Relaxed surfaces of BiVO4 (I41/amd)

Miller indices refer to the conventional cell with roughly a = 7.3 Å, c = 6.4 Å. A slab's termination, or an adsorbate's site, needn't be the most stable one. Unless it was free, the lattice is the bulk crystal's, which may come from another functional.

A (100) slab (6 Bi, 24 O and 6 V atoms), relaxed in r2SCAN:
36
Lattice="6.4413 0 0 0 7.3035 0 0 0 24.5083" pbc="T T F"
O 0.252 1.826 7.333
O 6.19 5.478 7.333
O 4.559 0.483 8.629
V 5.631 1.826 8.605
O 4.559 3.169 8.629
O 1.882 4.135 8.629
V 0.81 5.478 8.605
O 1.882 6.82 8.629
Bi 2.266 1.826 8.694
Bi 4.176 5.478 8.694
O 0.37 1.826 9.938
O 6.071 5.478 9.938
O 2.929 1.826 10.922
O 3.512 5.478 10.922
O 5.105 0.51 12.254
Bi 0.783 1.826 12.254
V 4.013 1.826 12.254
O 5.105 3.142 12.254
O 1.337 4.162 12.254
V 2.428 5.478 12.254
Bi 5.659 5.478 12.254
O 1.337 6.793 12.254
O 2.929 1.826 13.587
O 3.512 5.478 13.587
O 0.37 1.826 14.571
O 6.071 5.478 14.571
Bi 2.266 1.826 15.815
Bi 4.176 5.478 15.815
O 4.559 0.483 15.879
V 5.631 1.826 15.904
O 4.559 3.169 15.879
O 1.882 4.135 15.879
V 0.81 5.478 15.904
O 1.882 6.82 15.879
O 0.252 1.826 17.175
O 6.19 5.478 17.175

A (101) slab (6 Bi, 24 O and 6 V atoms), relaxed in r2SCAN:
36
Lattice="6.0863 0 0 -1.7043 5.8428 0 0 0 27.845" pbc="T T F"
Bi 1.542 1.126 7.585
O 3.2 2.699 7.744
O -1.208 4.937 7.744
O 1.749 5.535 8.052
O -0.13 2.38 8.372
V 4.553 3.432 8.435
O 1.824 0.914 9.702
V 1.546 5.688 9.687
O 4.385 3.559 10.166
O 4.618 0.473 10.515
O 1.326 4.199 10.515
Bi 0.105 2.203 10.933
Bi 3.226 4.428 12.091
O 0.521 0.239 12.504
O 2.107 2.355 12.504
O 5.14 2.992 12.831
O 1.552 5.683 13.244
V 1.889 0.865 13.309
V 4.928 3.151 14.536
O 3.56 4.177 14.601
O 1.677 1.025 15.014
O 4.71 1.662 15.341
O 0.21 3.778 15.341
Bi 1.887 5.432 15.754
Bi 0.625 1.813 16.912
O 2.199 3.543 17.33
O 3.787 5.661 17.33
O 2.432 0.458 17.679
O 4.993 3.102 18.143
V 3.567 4.172 18.158
V 2.264 0.584 19.41
O 0.86 1.637 19.473
O 3.363 4.324 19.793
O 3.617 1.318 20.101
O 0.234 4.923 20.101
Bi -0.811 2.891 20.26

A (301) slab (10 Bi, 40 O and 10 V atoms), relaxed in r2SCAN:
60
Lattice="7.3035 0 0 -3.6518 10.329 0 0 0 26.3439" pbc="T T F"
O 1.826 5.335 7.334
O 5.478 4.919 7.547
O -0.404 7.288 8.017
O 4.055 7.288 8.017
Bi 1.826 7.634 7.954
V -1.826 6.413 8.315
V 1.826 4.807 8.905
O 0.497 3.8 9.313
O 3.155 3.8 9.313
Bi 5.478 3.589 9.479
O -1.826 9.646 9.595
O 1.826 6.38 9.735
O 1.826 9.138 9.693
O -1.826 5.738 9.999
O 4.141 1.289 10.223
O 6.814 1.289 10.223
Bi 1.826 1.798 10.226
V 5.478 0.307 10.565
V -1.826 9.151 11.154
O -0.5 8.102 11.569
O 4.152 8.102 11.569
O 5.478 3.681 11.813
Bi 1.826 7.673 11.798
O 1.826 0.37 11.987
O 1.826 3.134 12.002
O 1.826 10.055 12.201
Bi -1.826 6.2 12.255
O 0.512 5.628 12.528
O 3.14 5.628 12.528
V 1.826 4.615 12.902
V 5.478 3.131 13.442
O -0.512 2.119 13.815
O 4.164 2.119 13.815
Bi 1.826 1.547 14.089
O 1.826 8.02 14.143
O 5.478 4.612 14.342
O -1.826 7.376 14.357
Bi 5.478 0.073 14.546
O 1.826 4.065 14.531
O -3.152 9.973 14.775
O -0.5 9.973 14.775
V -1.826 8.924 15.19
V 1.826 7.439 15.779
Bi -1.826 5.949 16.118
O 0.489 6.457 16.12
O 3.163 6.457 16.12
O 1.826 2.009 16.345
O 5.478 1.367 16.609
O -1.826 8.429 16.749
O 1.826 8.937 16.651
Bi 1.826 4.157 16.865
O -0.497 3.946 17.031
O 4.149 3.946 17.031
V 5.478 2.939 17.439
V 1.826 1.334 18.029
O 0.404 0.458 18.327
O 3.248 0.458 18.327
Bi 5.478 0.113 18.39
O 1.826 2.827 18.797
O 5.478 2.411 19.01

A (310) slab (10 Bi, 40 O and 10 V atoms), relaxed in r2SCAN:
60
Lattice="6.4413 0 0 -3.2207 11.5479 0 0 0 27.4622" pbc="T T F"
O 3.519 7.082 7.34
O 1.392 8.701 8.046
O 3.034 3.705 8.508
V 2.449 7.528 8.518
Bi -0.781 7.425 8.703
O 1.259 6.273 9.035
O -1.276 5.387 9.366
O 3.442 0.256 9.537
V 4.037 4.099 9.736
Bi 0.933 4.172 9.841
O 3.647 8.027 9.776
O 5.088 2.822 10.209
O 1.298 1.857 10.445
O -0.294 8.194 10.73
V 2.404 0.579 10.768
Bi 5.526 0.693 10.886
O 2.861 4.527 10.972
O -1.895 10.821 11.129
O 1.923 9.889 11.566
O 0.312 4.814 11.913
Bi -2.417 8.77 11.859
O 3.577 0.948 12.049
V 0.828 8.635 11.992
O 1.897 7.366 12.408
O 4.57 6.423 12.802
O -0.327 1.292 12.981
V -0.773 5.197 13.204
Bi 2.477 5.288 13.209
O -0.212 9.078 13.229
O 4.61 3.941 13.607
O 1.832 2.987 13.855
O 3.433 9.398 14.233
Bi 3.964 1.641 14.253
V 0.773 1.732 14.258
O 0.327 5.637 14.481
O 1.871 0.505 14.66
O 1.324 11.11 15.054
O 2.865 5.981 15.413
O -0.312 2.114 15.549
V 2.393 9.841 15.47
Bi -0.804 9.706 15.603
O 1.298 8.587 15.896
O -1.326 7.656 16.333
O 3.581 2.402 16.49
Bi 0.916 6.236 16.576
V 4.037 6.35 16.694
O 3.515 10.282 16.732
O -1.298 5.072 17.018
O 1.353 4.107 17.253
Bi 5.509 2.757 17.621
V 2.404 2.83 17.727
O -0.426 10.45 17.686
O 2.999 6.672 17.925
O 1.276 1.542 18.096
O 5.182 0.655 18.427
Bi -2.439 11.051 18.759
V 0.772 10.948 18.945
O 3.407 3.224 18.955
O 1.828 9.776 19.416
O -0.299 11.394 20.122
